Relaxed structures: Si0.9375Ge0.0625/Si0.90625Sn0.09375 on Ge(110)

Each layer is strained to the substrate's lattice, and an alloy is one quasirandom cell.

A superlattice of the two layers (Ge4Si118Sn6), relaxed in r2SCAN:
128
Lattice="7.9903 0 0 0 11.3 0 0 0 30.6641" pbc="T T T"
Si 4.019 0.023 0.937
Si 7.984 0.062 0.976
Si 1.979 4.209 0.974
Si 6.008 4.172 0.977
Si 7.98 5.584 0.956
Si 6.028 9.925 0.983
Si 4 5.48 1.109
Si 1.988 10.039 1.087
Si 0.003 7.072 2.823
Si 5.996 8.444 2.838
Si 4.007 1.436 2.851
Si 7.985 1.437 2.898
Si 1.991 2.787 2.864
Si 6.003 2.79 2.893
Si 3.997 7.066 2.874
Si 2 8.468 2.872
Si 3.969 0.003 4.746
Si 2.006 4.251 4.746
Si 0.006 5.623 4.716
Si 5.989 4.265 4.755
Si 3.994 5.652 4.781
Si 2.007 9.891 4.777
Ge 5.985 9.9 4.764
Si 0.029 11.282 4.768
Si 5.995 2.812 6.649
Si 0.005 1.428 6.656
Si 3.992 1.432 6.65
Si 1.998 2.815 6.652
Ge 0.006 7.075 6.654
Si 3.992 7.072 6.684
Si 2.028 8.479 6.678
Si 5.966 8.456 6.687
Si 2 4.243 8.554
Si 5.991 4.24 8.557
Si 0.004 5.605 8.573
Si 3.992 5.622 8.561
Si 2.002 9.91 8.565
Si 5.99 9.904 8.557
Si 0 11.286 8.555
Si 3.996 11.291 8.555
Si 0.004 1.432 10.446
Si 3.991 1.435 10.446
Si 2 2.809 10.444
Si 0.003 7.064 10.446
Si 3.992 7.067 10.445
Si 5.992 8.434 10.42
Si 1.998 8.458 10.449
Si 5.99 2.803 10.452
Si 0.024 0.007 12.345
Si 3.969 0.014 12.344
Si 1.999 4.239 12.346
Si 5.99 4.242 12.347
Si -0.001 5.612 12.33
Si 3.994 5.629 12.338
Si 2.001 9.912 12.334
Ge 5.988 9.914 12.327
Si 3.991 7.079 14.222
Si 2.024 8.483 14.225
Si 5.962 8.468 14.246
Si -0.001 1.421 14.255
Si 3.993 1.425 14.261
Si 1.995 2.802 14.252
Si 5.992 2.809 14.253
Ge 0 7.082 14.254
Si 2.001 4.257 16.127
Si 5.985 4.265 16.143
Si 3.978 5.637 16.103
Si 2.003 9.893 16.127
Si 5.982 9.886 16.135
Si 0 11.263 16.145
Si 0.013 5.61 16.172
Si 3.99 11.284 16.168
Si 5.988 8.35 17.944
Si 0.009 1.477 17.987
Si 3.981 1.474 18.036
Si 1.987 2.84 18.02
Si 5.998 2.804 18.016
Si 3.973 7.035 18.009
Si 1.993 8.472 18.03
Si 0.013 7.042 18.065
Si 4.006 5.497 19.823
Si 1.977 10.056 19.819
Si 0.094 0.173 19.934
Si 6.004 4.174 19.942
Si 3.902 0.13 19.973
Si 1.973 4.211 19.971
Si 7.961 5.604 19.982
Sn 6.017 9.939 19.957
Si 0.02 1.457 21.943
Si 3.972 1.451 21.95
Si 1.997 2.843 21.949
Si 5.988 2.814 21.925
Sn 4.085 6.959 21.906
Sn 1.885 8.571 21.887
Si 7.903 6.945 21.95
Si 6.121 8.464 22.035
Si 4.013 0.016 23.88
Si 7.983 0.04 23.898
Si 1.979 4.223 23.879
Si 6.001 4.196 23.894
Si 7.988 5.589 23.887
Si 6.019 9.908 23.892
Si 3.987 5.499 23.975
Si 1.988 10.018 23.976
Si 5.99 8.362 25.695
Si 0 1.481 25.772
Si 3.995 1.474 25.773
Si 1.978 2.819 25.773
Si 6.008 2.791 25.789
Si 3.978 7.036 25.769
Si 0.011 7.05 25.775
Si 1.994 8.482 25.785
Si 4.006 5.522 27.602
Si 1.983 10.033 27.599
Si 0.098 0.146 27.693
Si 3.901 0.119 27.707
Si 1.979 4.222 27.705
Si 6.002 4.197 27.685
Si 7.966 5.614 27.701
Sn 6.012 9.923 27.73
Si 0.026 1.464 29.679
Si 3.972 1.457 29.672
Si 5.991 2.817 29.657
Si 2.001 2.856 29.683
Sn 4.083 6.95 29.708
Si 7.907 6.936 29.683
Sn 1.886 8.565 29.679
Si 6.123 8.45 29.812
